Relaxed surfaces of GaAl2Sb3 (I-4m2)

Miller indices refer to the conventional cell with roughly a = 4.4 Å, c = 18.5 Å. A slab's termination, or an adsorbate's site, needn't be the most stable one. Unless it was free, the lattice is the bulk crystal's, which may come from another functional.

A (100) slab (10 Al, 5 Ga and 15 Sb atoms), relaxed in r2SCAN:
30
Lattice="4.3588 0 0 0 18.4859 0 0 0 22.9976" pbc="T T F"
Sb 2.179 1.598 6.902
Sb 2.179 7.798 6.898
Sb 2.179 13.947 6.889
Ga 0 0.337 7.68
Al 0 6.512 7.657
Al 0 12.671 7.662
Al 2.179 2.915 9.244
Al 2.179 15.246 9.244
Sb 0 4.471 9.325
Ga 2.179 9.083 9.252
Sb 0 10.627 9.325
Sb 0 16.797 9.344
Sb 2.179 1.435 11.499
Al 0 6.047 11.499
Sb 2.179 7.611 11.499
Al 0 12.196 11.499
Sb 2.179 13.764 11.499
Ga 0 18.369 11.499
Sb 0 4.471 13.672
Ga 2.179 9.083 13.745
Sb 0 10.627 13.673
Sb 0 16.797 13.653
Al 2.179 2.915 13.753
Al 2.179 15.246 13.754
Ga 0 0.337 15.318
Al 0 6.512 15.341
Al 0 12.671 15.336
Sb 2.179 1.598 16.096
Sb 2.179 7.798 16.1
Sb 2.179 13.947 16.109

A (116) slab (10 Al, 5 Ga and 15 Sb atoms), relaxed in r2SCAN:
30
Lattice="6.1643 0 0 0 13.074 0 0 0 23.0115" pbc="T T F"
Sb 4.561 2.162 6.892
Sb 4.545 6.542 6.889
Sb 4.52 10.905 6.914
Al 5.811 4.357 7.674
Al 5.812 8.725 7.674
Ga 5.829 13.061 7.671
Al 3.249 2.174 9.238
Al 3.245 6.548 9.239
Sb 1.696 4.36 9.327
Sb 1.685 8.723 9.344
Ga 3.239 10.891 9.273
Sb 1.693 13.067 9.341
Sb 4.716 2.177 11.506
Al 0.123 4.357 11.502
Sb 4.721 6.54 11.498
Ga 0.112 8.714 11.506
Sb 4.721 10.889 11.513
Al 0.123 13.072 11.51
Sb 1.693 4.362 13.671
Ga 3.239 6.538 13.738
Sb 1.685 8.706 13.668
Sb 1.696 13.069 13.685
Al 3.249 2.181 13.773
Al 3.245 10.881 13.772
Ga 5.829 4.368 15.34
Al 5.812 8.704 15.338
Al 5.811 13.071 15.338
Sb 4.561 2.193 16.119
Sb 4.52 6.523 16.098
Sb 4.545 10.887 16.123

A (001) slab (8 Al, 4 Ga and 12 Sb atoms), relaxed in r2SCAN:
24
Lattice="6.1643 0 0 0 6.1643 0 0 0 32.7659" pbc="T T F"
Ga 0 0 8.498
Sb 1.763 1.763 8.554
Sb 4.402 4.402 8.554
Al 3.082 0 10.2
Al 0 3.082 10.2
Sb 4.629 1.536 11.768
Sb 1.536 4.629 11.768
Al 0 0 13.322
Al 3.082 3.082 13.307
Sb 1.544 1.544 14.857
Sb 4.62 4.62 14.857
Ga 3.082 0 16.383
Ga 0 3.082 16.383
Sb 4.626 1.538 17.909
Sb 1.538 4.626 17.909
Al 3.082 3.082 19.444
Al 0 0 19.459
Sb 1.546 1.546 20.998
Sb 4.618 4.618 20.998
Al 3.082 0 22.566
Al 0 3.082 22.566
Sb 4.845 1.32 24.212
Sb 1.32 4.845 24.212
Ga 3.082 3.082 24.268

A (112) slab (20 Al, 10 Ga and 30 Sb atoms), relaxed in r2SCAN with the first 24 atoms held:
60
Lattice="9.7433 0 0 0 12.3286 0 0 0 28.9055" pbc="T T F"
Sb 1.947 1.541 12.016
Ga 6.818 3.082 12.016
Sb 1.947 7.705 12.016
Ga 6.818 9.246 12.016
Al 9.733 0 12.988
Sb 4.88 4.623 12.994
Al 9.733 6.164 12.988
Sb 4.88 10.788 12.994
Sb 7.782 1.541 13.962
Al 2.928 3.082 13.968
Sb 7.782 7.705 13.962
Al 2.928 9.246 13.968
Ga 5.843 0 14.94
Sb 0.972 4.623 14.94
Ga 5.843 6.164 14.94
Sb 0.972 10.788 14.94
Sb 3.905 1.541 15.918
Al 8.758 3.082 15.912
Sb 3.905 7.705 15.918
Al 8.758 9.246 15.912
Al 1.953 0 16.892
Sb 6.807 4.623 16.885
Al 1.953 6.164 16.892
Sb 6.807 10.788 16.885
Sb 7.448 10.273 7.149
Sb 9.348 8.152 7.842
Sb 9.559 1.69 7.891
Al 2.204 0.746 8.177
Al 5.369 9.624 8.585
Al 3.933 2.56 8.784
Sb 2.748 4.867 8.835
Ga 7.982 12.194 9.003
Sb 2.968 10.688 9.054
Ga 8.047 6.646 9.513
Al 1.009 3.076 9.906
Sb 5.975 1.46 10.046
Al 0.899 9.177 10.015
Sb 5.717 7.597 10.196
Sb 8.799 4.602 11.014
Al 3.737 5.99 11.017
Al 3.94 12.319 11.039
Sb 8.8 10.779 11.087
Sb 9.703 1.547 17.817
Ga 4.83 3.071 17.843
Sb 9.708 7.699 17.896
Ga 5.042 9.066 17.879
Sb 3.061 10.669 18.718
Sb 2.821 4.538 18.865
Al 7.859 12.27 18.89
Al 7.755 6.158 18.971
Al 0.707 9.762 19.403
Sb 5.78 1.462 19.833
Al 0.798 2.973 19.905
Sb 5.99 7.915 20.043
Ga 4.842 5.6 20.192
Ga 3.409 0.366 20.32
Al 6.544 3.823 20.771
Sb 8.922 4.795 21.012
Sb 9.131 11.268 21.087
Sb 1.349 1.019 21.744
